Relaxed structures: Cmcm Pd3S(001) on R-3m As(0001)

5 cells of Pd3S(001) on 8 of As(0001), with [100] along [1-210]; the film is strained by +2.2% and −2.6% in the plane and +0.9% along its normal. The learned potential PET-MAD placed the film on the substrate, for up to three pairs of terminations. DFT then relaxed up to 6 Å on each side of the interface, with the rest of the substrate held and the rest of the film rigid, and the same atoms of each slab alone.

The interface (64 As, 60 Pd and 20 S atoms), relaxed in r2SCAN+rVV10:
144
Lattice="-7.5307 0 0 3.7654 -13.0435 0 0 0 38.4" pbc="T T F"
As -3.76 -13.04 6.738
As 0.005 -13.04 6.738
As -1.878 -9.78 6.738
As 1.887 -9.78 6.738
As -3.76 -6.519 6.738
As 0.005 -6.519 6.738
As -5.643 -3.258 6.738
As -1.878 -3.258 6.738
As -1.879 -11.953 8.032
As 1.887 -11.953 8.032
As -3.761 -8.693 8.032
As 0.004 -8.693 8.032
As -5.644 -5.432 8.032
As -1.879 -5.432 8.032
As -3.761 -2.171 8.032
As 0.004 -2.171 8.032
As -3.765 -10.87 10.33
As 0.001 -10.87 10.33
As -1.882 -7.609 10.33
As 1.883 -7.609 10.33
As -3.765 -4.348 10.33
As 0.001 -4.348 10.33
As -5.647 -1.087 10.33
As -1.882 -1.087 10.33
As -1.883 -9.783 11.61
As 1.883 -9.783 11.61
As -3.765 -6.522 11.61
As 0 -6.522 11.61
As -5.648 -3.261 11.61
As -1.883 -3.261 11.61
As -3.765 0 11.61
As 0 0 11.61
As -1.883 -11.957 13.901
As 1.883 -11.957 13.901
As -3.765 -8.696 13.901
As 0 -8.696 13.901
As -5.648 -5.435 13.901
As -1.883 -5.435 13.901
As -3.765 -2.174 13.901
As 0 -2.174 13.901
As -3.757 -10.883 15.193
As 0.013 -10.856 15.204
As -1.882 -7.597 15.209
As 1.883 -7.606 15.196
As -3.764 -4.33 15.197
As -0.004 -4.345 15.202
As -5.655 -1.069 15.178
As -1.888 -1.09 15.181
As 0.013 -0.048 17.244
As -0.07 -13.002 17.349
As 1.758 -9.846 17.28
As -1.965 -9.861 17.532
As -3.633 -6.517 17.636
As -5.56 -3.259 17.643
As -1.951 -3.301 17.961
As 0.212 -6.822 18.351
As 1.865 -11.951 18.505
As -1.975 -12.093 18.714
As -3.911 -8.74 18.675
As 0.05 -2.037 18.738
As -3.816 -1.925 18.892
As -0.016 -9.213 19.024
As -4.851 -4.985 19.327
As -1.901 -6.444 19.498
Pd -2.495 -4.151 20.229
Pd 0.915 -11.059 20.545
Pd 1.034 -6.146 20.535
Pd -6.357 -0.741 20.511
Pd -2.558 -8.521 20.681
Pd -3.886 -1.762 21.384
Pd -4.949 -4.245 21.94
S 1.148 -12.893 21.993
Pd -1.181 -1.684 22.024
Pd 3.388 -12.106 22.13
S -2.631 -10.386 22.136
S -6.428 -2.47 22.061
Pd -1.121 -12.191 22.174
Pd 2.612 -9.49 22.179
S 1.127 -7.764 22.226
Pd -0.368 -4.253 22.201
Pd -0.403 -9.497 22.291
Pd -4.155 -6.861 22.307
Pd -1.124 -6.86 22.329
S -2.67 -5.112 22.331
Pd 1.143 -11.314 23.689
Pd -2.687 -8.719 23.747
Pd 1.138 -6.031 23.732
Pd -2.75 -3.336 23.674
Pd -6.412 -0.873 23.669
Pd -1.196 -5.229 25.204
Pd -0.391 -2.627 25.232
S -2.655 -12.261 25.256
Pd -4.142 -10.476 25.294
Pd -1.165 -10.462 25.26
S 1.105 -9.652 25.273
Pd -4.954 -7.856 25.278
Pd -0.374 -7.844 25.258
S -2.662 -7.033 25.287
Pd -4.131 -5.232 25.274
S 1.112 -4.388 25.293
Pd -4.95 -2.616 25.293
S -2.67 -1.763 25.294
Pd -4.145 -0.011 25.263
Pd -1.177 -0.022 25.284
Pd 1.103 -11.296 26.842
Pd -2.662 -8.687 26.842
Pd 1.103 -6.078 26.842
Pd -2.662 -3.469 26.842
Pd -6.428 -0.861 26.842
S 1.11 -12.955 28.395
Pd -1.195 -12.111 28.436
Pd 3.406 -12.108 28.442
S -2.655 -10.347 28.395
Pd -0.359 -9.499 28.442
Pd 2.57 -9.502 28.436
S 1.11 -7.738 28.395
Pd -4.124 -6.89 28.442
Pd -1.195 -6.893 28.436
S -2.655 -5.129 28.395
Pd -4.961 -4.284 28.436
Pd -0.359 -4.282 28.442
S -6.42 -2.521 28.395
Pd -4.124 -1.673 28.442
Pd -1.195 -1.676 28.436
Pd 1.105 -11.355 30.01
Pd -2.66 -8.746 30.01
Pd 1.105 -6.138 30.01
Pd -2.66 -3.529 30.01
Pd -6.425 -0.92 30.01
Pd -4.111 -10.665 31.392
Pd -1.207 -10.666 31.395
Pd -4.972 -8.057 31.395
Pd -0.345 -8.056 31.392
Pd -4.111 -5.447 31.392
Pd -1.207 -5.449 31.395
Pd -4.972 -2.84 31.395
Pd -0.345 -2.839 31.392
Pd -4.111 -0.23 31.392
Pd -1.207 -0.231 31.395
S -2.662 -12.422 31.714
S 1.103 -9.813 31.714
S -2.662 -7.205 31.714
S 1.103 -4.596 31.714
S -2.662 -1.987 31.714

The strained slab of Cmcm Pd3S(001) alone (60 Pd and 20 S atoms), relaxed in r2SCAN+rVV10:
80
Lattice="-7.5307 0 0 3.7654 -13.0435 0 0 0 25.6" pbc="T T F"
Pd 1.085 -11.145 7.32
Pd -2.683 -8.537 7.32
Pd 1.086 -5.928 7.319
Pd -2.683 -3.319 7.319
Pd -6.447 -0.71 7.32
S 1.079 -12.881 8.671
S -2.686 -10.272 8.671
S 1.079 -7.663 8.671
S -2.685 -5.054 8.671
S -6.452 -2.446 8.671
Pd -1.207 -12 8.8
Pd 3.369 -12.002 8.805
Pd -0.397 -9.394 8.803
Pd 2.558 -9.391 8.801
Pd -4.162 -6.784 8.807
Pd -1.207 -6.783 8.798
Pd -4.973 -4.174 8.802
Pd -0.397 -4.177 8.802
Pd -4.162 -1.567 8.805
Pd -1.207 -1.565 8.798
Pd 1.081 -11.272 10.32
Pd -2.683 -8.664 10.32
Pd 1.08 -6.055 10.319
Pd -2.683 -3.446 10.319
Pd -6.449 -0.838 10.319
S -2.682 -12.249 11.9
Pd -4.158 -10.463 11.877
Pd -1.207 -10.464 11.869
S 1.083 -9.64 11.9
Pd -4.972 -7.855 11.867
Pd -0.393 -7.855 11.878
S -2.682 -7.031 11.9
Pd -4.158 -5.246 11.877
Pd -1.207 -5.246 11.869
S 1.083 -4.423 11.901
Pd -4.972 -2.637 11.868
Pd -0.393 -2.637 11.878
S -2.682 -1.814 11.9
Pd -4.158 -0.029 11.878
Pd -1.207 -0.029 11.868
Pd 1.084 -11.312 13.459
Pd -2.681 -8.703 13.459
Pd 1.084 -6.095 13.459
Pd -2.681 -3.486 13.459
Pd -6.447 -0.877 13.459
S 1.091 -12.972 15.012
S -2.674 -10.363 15.012
S 1.091 -7.755 15.012
S -2.674 -5.146 15.012
S -6.44 -2.537 15.012
Pd -1.214 -12.127 15.053
Pd 3.387 -12.124 15.059
Pd -0.378 -9.516 15.059
Pd 2.551 -9.518 15.053
Pd -4.144 -6.907 15.059
Pd -1.214 -6.91 15.053
Pd -4.98 -4.301 15.053
Pd -0.378 -4.298 15.059
Pd -4.144 -1.69 15.059
Pd -1.214 -1.692 15.053
Pd 1.086 -11.372 16.627
Pd -2.679 -8.763 16.627
Pd 1.086 -6.154 16.627
Pd -2.679 -3.546 16.627
Pd -6.444 -0.937 16.627
Pd -4.13 -10.681 18.009
Pd -1.226 -10.683 18.012
Pd -4.991 -8.074 18.012
Pd -0.364 -8.073 18.009
Pd -4.13 -5.464 18.009
Pd -1.226 -5.465 18.012
Pd -4.991 -2.857 18.012
Pd -0.364 -2.855 18.009
Pd -4.13 -0.247 18.009
Pd -1.226 -0.248 18.012
S -2.681 -12.439 18.331
S 1.084 -9.83 18.331
S -2.681 -7.221 18.331
S 1.084 -4.613 18.331
S -2.681 -2.004 18.331

The interface (64 As, 60 Pd and 20 S atoms), relaxed in r2SCAN+rVV10:
144
Lattice="-7.5307 0 0 3.7654 -13.0435 0 0 0 38.4" pbc="T T F"
As -3.76 -13.04 6.505
As 0.005 -13.04 6.505
As -1.878 -9.78 6.505
As 1.887 -9.78 6.505
As -3.76 -6.519 6.505
As 0.005 -6.519 6.505
As -5.643 -3.258 6.505
As -1.878 -3.258 6.505
As -1.879 -11.953 7.798
As 1.887 -11.953 7.798
As -3.761 -8.693 7.798
As 0.004 -8.693 7.798
As -5.644 -5.432 7.798
As -1.879 -5.432 7.798
As -3.761 -2.171 7.798
As 0.004 -2.171 7.798
As -3.765 -10.87 10.096
As 0.001 -10.87 10.096
As -1.882 -7.609 10.096
As 1.883 -7.609 10.096
As -3.765 -4.348 10.096
As 0.001 -4.348 10.096
As -5.647 -1.087 10.096
As -1.882 -1.087 10.096
As -1.883 -9.783 11.376
As 1.883 -9.783 11.376
As -3.765 -6.522 11.376
As 0 -6.522 11.376
As -5.648 -3.261 11.376
As -1.883 -3.261 11.376
As -3.765 0 11.376
As 0 0 11.376
As -1.883 -11.957 13.668
As 1.883 -11.957 13.668
As -3.765 -8.696 13.668
As 0 -8.696 13.668
As -5.648 -5.435 13.668
As -1.883 -5.435 13.668
As -3.765 -2.174 13.668
As 0 -2.174 13.668
As -3.764 -10.872 14.965
As 0.002 -10.861 14.959
As -1.887 -7.616 14.961
As 1.878 -7.599 14.953
As -3.765 -4.344 14.953
As -0.004 -4.338 14.952
As -5.654 -1.079 14.96
As -1.893 -1.081 14.959
As -0.082 -12.995 17.204
As 1.914 -9.702 17.199
As -3.83 -6.57 17.204
As -0.036 -6.423 17.241
As -1.827 -3.264 17.21
As 3.715 -13.002 17.329
As -1.831 -9.819 17.272
As -5.633 -3.174 17.263
As 1.76 -11.825 18.499
As 0.045 -8.587 18.505
As -2.011 -5.424 18.521
As -3.667 -2.093 18.478
As -3.669 -8.714 18.576
As -5.662 -5.385 18.553
As -1.965 -12.017 18.721
As 0.027 -2.186 18.652
Pd 1.353 -11.159 20.938
Pd -6.079 -0.621 20.881
Pd -3.213 -11.137 21.032
S -0.903 -10.308 21.048
Pd -2.416 -8.53 21.02
Pd 0.6 -8.506 20.952
Pd 1.367 -5.835 20.959
Pd 0.531 -3.189 20.964
S 2.875 -12.966 21.087
S -4.691 -7.652 21.063
Pd -3.163 -5.899 21.101
S -0.88 -5.034 21.11
S -4.685 -2.488 21.113
Pd -3.16 -0.717 21.195
Pd -2.419 -3.306 21.282
Pd -0.922 -11.936 22.632
Pd -4.725 -9.34 22.596
Pd -0.872 -6.732 22.613
Pd -4.759 -4.129 22.662
Pd -0.85 -1.507 22.689
Pd -3.205 -12.754 24.232
Pd 1.358 -12.778 24.179
S 2.831 -10.983 24.177
Pd -2.414 -10.159 24.173
Pd 0.554 -10.168 24.2
S -0.926 -8.383 24.18
Pd -3.208 -7.563 24.166
Pd 1.361 -7.565 24.201
S -4.691 -5.793 24.211
Pd -2.408 -4.96 24.165
Pd 0.552 -4.952 24.233
S -0.923 -3.183 24.228
Pd -6.165 -2.331 24.24
Pd -3.211 -2.345 24.18
S -4.695 -0.553 24.197
Pd -0.925 -11.948 25.767
Pd -4.69 -9.339 25.767
Pd -0.925 -6.73 25.767
Pd -4.69 -4.122 25.767
Pd -0.925 -1.513 25.767
S 2.847 -12.9 27.333
Pd -3.219 -11.141 27.339
Pd 1.372 -11.144 27.341
S -0.919 -10.292 27.333
Pd -2.393 -8.535 27.341
Pd 0.546 -8.533 27.339
S -4.684 -7.683 27.333
Pd -3.219 -5.924 27.339
Pd 1.372 -5.926 27.341
S -0.919 -5.074 27.333
Pd -2.393 -3.318 27.341
Pd 0.546 -3.315 27.339
S -4.684 -2.466 27.333
Pd -6.159 -0.709 27.341
Pd -3.219 -0.707 27.339
Pd -0.926 -11.935 28.916
Pd -4.691 -9.327 28.916
Pd -0.926 -6.718 28.916
Pd -4.691 -4.109 28.916
Pd -0.926 -1.501 28.916
Pd -3.219 -12.676 30.438
Pd 1.37 -12.675 30.433
Pd -2.396 -10.066 30.433
Pd 0.546 -10.068 30.438
Pd -3.219 -7.459 30.438
Pd 1.37 -7.457 30.433
Pd 0.546 -4.85 30.438
Pd -2.396 -4.848 30.433
Pd -6.161 -2.24 30.433
Pd -3.219 -2.241 30.438
S 2.843 -10.943 30.574
S -0.922 -8.334 30.574
S -4.688 -5.726 30.574
S -0.922 -3.117 30.574
S -4.688 -0.508 30.574
Pd -0.926 -11.822 31.954
Pd -4.692 -9.213 31.954
Pd -0.926 -6.605 31.954
Pd -4.692 -3.996 31.954
Pd -0.926 -1.387 31.954

The strained slab of Cmcm Pd3S(001) alone (60 Pd and 20 S atoms), relaxed in r2SCAN+rVV10:
80
Lattice="-7.5307 0 0 3.7654 -13.0435 0 0 0 25.6" pbc="T T F"
S -0.932 -10.563 7.226
S -4.698 -7.955 7.226
S -0.933 -5.346 7.226
S -4.697 -2.737 7.226
S -0.934 -0.129 7.226
Pd -3.245 -11.43 7.665
Pd 1.381 -11.427 7.663
Pd -2.384 -8.821 7.667
Pd 0.52 -8.818 7.661
Pd -3.245 -6.211 7.663
Pd 1.382 -6.211 7.665
Pd -2.384 -3.602 7.664
Pd 0.52 -3.603 7.664
Pd -6.149 -0.995 7.668
Pd -3.245 -0.992 7.661
Pd -0.93 -12.076 8.985
Pd -4.698 -9.468 8.984
Pd -0.931 -6.859 8.985
Pd -4.697 -4.25 8.985
Pd -0.932 -1.642 8.984
Pd -3.233 -12.841 10.51
Pd 1.368 -12.84 10.507
Pd -2.398 -10.232 10.506
Pd 0.532 -10.232 10.511
Pd -3.233 -7.623 10.51
Pd 1.367 -7.623 10.507
Pd -2.398 -5.014 10.507
Pd 0.532 -5.014 10.51
Pd -6.163 -2.405 10.506
Pd -3.233 -2.406 10.511
S 2.832 -11.048 10.62
S -0.933 -8.439 10.62
S -4.698 -5.831 10.62
S -0.933 -3.222 10.62
S -4.698 -0.613 10.62
Pd -0.933 -11.968 12.145
Pd -4.698 -9.359 12.145
Pd -0.933 -6.751 12.145
Pd -4.698 -4.142 12.145
Pd -0.933 -1.533 12.145
S 2.839 -12.921 13.711
Pd -3.227 -11.162 13.717
Pd 1.364 -11.164 13.72
S -0.927 -10.312 13.711
Pd -2.401 -8.555 13.72
Pd 0.538 -8.553 13.717
S -4.692 -7.703 13.711
Pd -3.227 -5.944 13.717
Pd 1.364 -5.947 13.72
S -0.927 -5.095 13.711
Pd -2.401 -3.338 13.72
Pd 0.538 -3.335 13.717
S -4.692 -2.486 13.711
Pd -6.167 -0.729 13.72
Pd -3.227 -0.727 13.717
Pd -0.934 -11.956 15.294
Pd -4.699 -9.347 15.294
Pd -0.934 -6.738 15.294
Pd -4.699 -4.13 15.294
Pd -0.934 -1.521 15.294
Pd -3.227 -12.696 16.817
Pd 1.362 -12.695 16.812
Pd -2.404 -10.086 16.812
Pd 0.538 -10.088 16.817
Pd -3.227 -7.479 16.817
Pd 1.362 -7.477 16.812
Pd -2.404 -4.869 16.812
Pd 0.538 -4.87 16.817
Pd -6.169 -2.26 16.812
Pd -3.227 -2.262 16.817
S 2.835 -10.963 16.953
S -0.931 -8.355 16.953
S -4.696 -5.746 16.953
S -0.931 -3.137 16.953
S -4.696 -0.528 16.953
Pd -0.934 -11.842 18.333
Pd -4.7 -9.234 18.333
Pd -0.934 -6.625 18.333
Pd -4.7 -4.016 18.333
Pd -0.934 -1.408 18.333
